Relaxed structures: Au(001) on BiOCl(001) (matlockite structure)

The metal film is strained to fit the substrate, and the learned potential PET-MAD placed it. DFT then relaxed the substrate's upper half and the film's two nearest planes, with the rest of the film rigid.

The interface (36 Au, 20 Bi, 20 Cl and 20 O atoms), relaxed in r2SCAN+rVV10:
96
Lattice="3.8868 7.7737 0 -7.7737 3.8868 0 0 0 32.8957" pbc="T T F"
Cl -5.833 3.884 5.5
Cl -1.946 3.884 5.5
Cl 1.941 3.884 5.5
Cl -1.946 7.771 5.5
Cl 1.941 7.771 5.5
Bi -0.002 1.941 6.869
Bi -3.888 5.828 6.869
Bi -0.002 5.828 6.869
Bi -3.888 9.715 6.869
Bi -0.002 9.715 6.869
O -1.945 1.941 8.122
O -3.888 3.884 8.122
O -0.002 3.884 8.122
O -5.832 5.828 8.122
O -1.945 5.828 8.122
O 1.942 5.828 8.122
O -3.888 7.771 8.122
O -0.002 7.771 8.122
O 3.885 7.771 8.122
O -1.945 9.715 8.122
Bi -5.833 3.884 9.376
Bi -1.946 3.884 9.376
Bi 1.941 3.884 9.376
Bi -1.946 7.771 9.376
Bi 1.941 7.771 9.376
Cl -3.887 1.943 10.712
Cl 0 1.943 10.712
Cl -3.887 5.83 10.712
Cl 0 5.83 10.712
Cl -3.887 9.717 10.712
Cl -5.83 3.888 13.02
Cl -1.943 3.89 13.019
Cl 1.944 3.891 13.02
Cl -1.944 7.776 13.02
Cl 1.945 7.776 13.02
Bi -3.886 1.947 14.371
Bi -0.001 1.948 14.371
Bi -3.888 5.832 14.371
Bi -0.002 5.834 14.37
Bi -3.887 9.721 14.369
O 0.002 0.004 15.623
O -1.942 1.948 15.626
O -3.886 3.888 15.626
O -0.001 3.892 15.625
O -5.831 5.834 15.624
O -1.945 5.834 15.626
O 1.942 5.835 15.622
O -3.888 7.776 15.622
O 0.001 7.777 15.624
O -1.943 9.719 15.623
Bi -5.834 3.892 16.881
Bi -1.943 3.891 16.882
Bi 1.946 3.892 16.88
Bi -1.944 7.781 16.88
Bi 1.943 7.774 16.881
Cl 0.009 1.952 18.239
Cl -3.899 5.829 18.236
Cl -0.003 5.842 18.238
Cl -3.888 9.717 18.232
Cl 0.004 9.709 18.236
Au 0.604 2.762 21.188
Au -1.991 4.032 21.185
Au -4.594 5.312 21.187
Au 1.905 5.32 21.195
Au -0.718 6.634 21.187
Au -3.275 7.927 21.194
Au 3.179 7.906 21.193
Au 0.619 9.21 21.188
Au -2.002 10.526 21.19
Au -1.343 2.089 23.216
Au -3.935 3.383 23.216
Au -6.531 4.687 23.212
Au -0.051 4.683 23.217
Au -2.643 5.974 23.217
Au -5.227 7.267 23.212
Au 1.241 7.269 23.213
Au -1.339 8.572 23.212
Au -3.934 9.863 23.228
Au 0.6 2.74 25.258
Au -1.992 4.035 25.258
Au -4.583 5.331 25.258
Au 1.895 5.331 25.258
Au -0.696 6.626 25.258
Au -3.287 7.922 25.258
Au 3.191 7.922 25.258
Au 0.599 9.218 25.258
Au -1.992 10.513 25.258
Au -1.344 2.092 27.308
Au -3.935 3.387 27.308
Au -6.526 4.683 27.308
Au -0.048 4.683 27.308
Au -2.64 5.979 27.308
Au -5.231 7.274 27.308
Au 1.247 7.274 27.308
Au -1.344 8.57 27.308
Au -3.935 9.866 27.308

The substrate's slab alone (20 Bi, 20 Cl and 20 O atoms), relaxed in r2SCAN+rVV10:
60
Lattice="3.8868 7.7737 0 -7.7737 3.8868 0 0 0 32.8957" pbc="T T F"
Cl -5.833 3.884 5.5
Cl -1.946 3.884 5.5
Cl 1.941 3.884 5.5
Cl -1.946 7.771 5.5
Cl 1.941 7.771 5.5
Bi -0.002 1.941 6.869
Bi -3.888 5.828 6.869
Bi -0.002 5.828 6.869
Bi -3.888 9.715 6.869
Bi -0.002 9.715 6.869
O -1.945 1.941 8.122
O -3.888 3.884 8.122
O -0.002 3.884 8.122
O -5.832 5.828 8.122
O -1.945 5.828 8.122
O 1.942 5.828 8.122
O -3.888 7.771 8.122
O -0.002 7.771 8.122
O 3.885 7.771 8.122
O -1.945 9.715 8.122
Bi -5.833 3.884 9.376
Bi -1.946 3.884 9.376
Bi 1.941 3.884 9.376
Bi -1.946 7.771 9.376
Bi 1.941 7.771 9.376
Cl -3.887 1.943 10.712
Cl 0 1.943 10.712
Cl -3.887 5.83 10.712
Cl 0 5.83 10.712
Cl -3.887 9.717 10.712
Cl -5.83 3.888 13.019
Cl -1.943 3.89 13.019
Cl 1.944 3.891 13.02
Cl -1.944 7.776 13.02
Cl 1.945 7.776 13.02
Bi -3.886 1.947 14.371
Bi -0.001 1.948 14.371
Bi -3.888 5.832 14.371
Bi -0.002 5.834 14.37
Bi -3.887 9.721 14.369
O 0.002 0.004 15.623
O -1.942 1.948 15.626
O -3.886 3.888 15.626
O -0.001 3.892 15.625
O -5.831 5.834 15.624
O -1.945 5.834 15.626
O 1.942 5.835 15.623
O -3.888 7.776 15.622
O 0.001 7.777 15.624
O -1.943 9.719 15.623
Bi -5.834 3.892 16.881
Bi -1.943 3.891 16.882
Bi 1.946 3.892 16.88
Bi -1.944 7.781 16.88
Bi 1.943 7.774 16.881
Cl 0.009 1.952 18.239
Cl -3.899 5.829 18.236
Cl -0.003 5.842 18.238
Cl -3.888 9.717 18.232
Cl 0.004 9.709 18.236

The substrate's slab alone (20 Bi, 20 Cl and 20 O atoms), relaxed in r2SCAN+rVV10:
60
Lattice="3.8868 7.7737 0 -7.7737 3.8868 0 0 0 32.8957" pbc="T T F"
Cl -5.833 3.884 5.5
Cl -1.946 3.884 5.5
Cl 1.941 3.884 5.5
Cl -1.946 7.771 5.5
Cl 1.941 7.771 5.5
Bi -0.002 1.941 6.869
Bi -3.888 5.828 6.869
Bi -0.002 5.828 6.869
Bi -3.888 9.715 6.869
Bi -0.002 9.715 6.869
O -1.945 1.941 8.122
O -3.888 3.884 8.122
O -0.002 3.884 8.122
O -5.832 5.828 8.122
O -1.945 5.828 8.122
O 1.942 5.828 8.122
O -3.888 7.771 8.122
O -0.002 7.771 8.122
O 3.885 7.771 8.122
O -1.945 9.715 8.122
Bi -5.833 3.884 9.376
Bi -1.946 3.884 9.376
Bi 1.941 3.884 9.376
Bi -1.946 7.771 9.376
Bi 1.941 7.771 9.376
Cl -3.887 1.943 10.712
Cl 0 1.943 10.712
Cl -3.887 5.83 10.712
Cl 0 5.83 10.712
Cl -3.887 9.717 10.712
Cl -5.83 3.887 12.913
Cl -1.943 3.887 12.913
Cl 1.943 3.887 12.913
Cl -1.943 7.774 12.913
Cl 1.943 7.774 12.913
Bi -0.001 1.941 14.247
Bi -3.888 5.828 14.247
Bi -0.001 5.828 14.247
Bi -3.888 9.715 14.247
Bi -0.001 9.715 14.247
O -1.945 1.941 15.5
O -3.888 3.885 15.5
O -0.001 3.885 15.5
O -5.831 5.828 15.5
O -1.945 5.828 15.5
O 1.942 5.828 15.5
O -3.888 7.772 15.5
O -0.001 7.772 15.5
O 3.886 7.772 15.5
O -1.945 9.715 15.5
Bi -5.832 3.885 16.752
Bi -1.945 3.885 16.752
Bi 1.942 3.885 16.752
Bi -1.945 7.771 16.752
Bi 1.942 7.771 16.752
Cl -0.001 1.941 18.121
Cl -3.888 5.828 18.121
Cl -0.001 5.828 18.121
Cl -3.888 9.715 18.121
Cl -0.001 9.715 18.121

The strained film alone (36 Au atoms), relaxed in r2SCAN+rVV10:
36
Lattice="3.8868 7.7737 0 -7.7737 3.8868 0 0 0 32.8957" pbc="T T F"
Au 0.59 2.734 20.326
Au -2.001 4.03 20.326
Au -4.592 5.326 20.326
Au 1.886 5.326 20.326
Au -0.705 6.621 20.326
Au -3.297 7.917 20.326
Au 3.181 7.917 20.326
Au 0.59 9.212 20.326
Au -2.001 10.508 20.326
Au -1.35 2.089 22.349
Au -3.941 3.385 22.349
Au -6.533 4.68 22.349
Au -0.055 4.68 22.349
Au -2.646 5.976 22.349
Au -5.237 7.272 22.349
Au 1.241 7.272 22.349
Au -1.35 8.567 22.349
Au -3.941 9.863 22.349
Au 0.6 2.744 24.386
Au -1.991 4.039 24.386
Au -4.582 5.335 24.386
Au 1.896 5.335 24.386
Au -0.695 6.631 24.386
Au -3.287 7.926 24.386
Au 3.191 7.926 24.386
Au 0.6 9.222 24.386
Au -1.991 10.518 24.386
Au -1.343 2.096 26.436
Au -3.934 3.392 26.436
Au -6.526 4.687 26.436
Au -0.048 4.687 26.436
Au -2.639 5.983 26.436
Au -5.23 7.279 26.436
Au 1.248 7.279 26.436
Au -1.343 8.574 26.436
Au -3.934 9.87 26.436
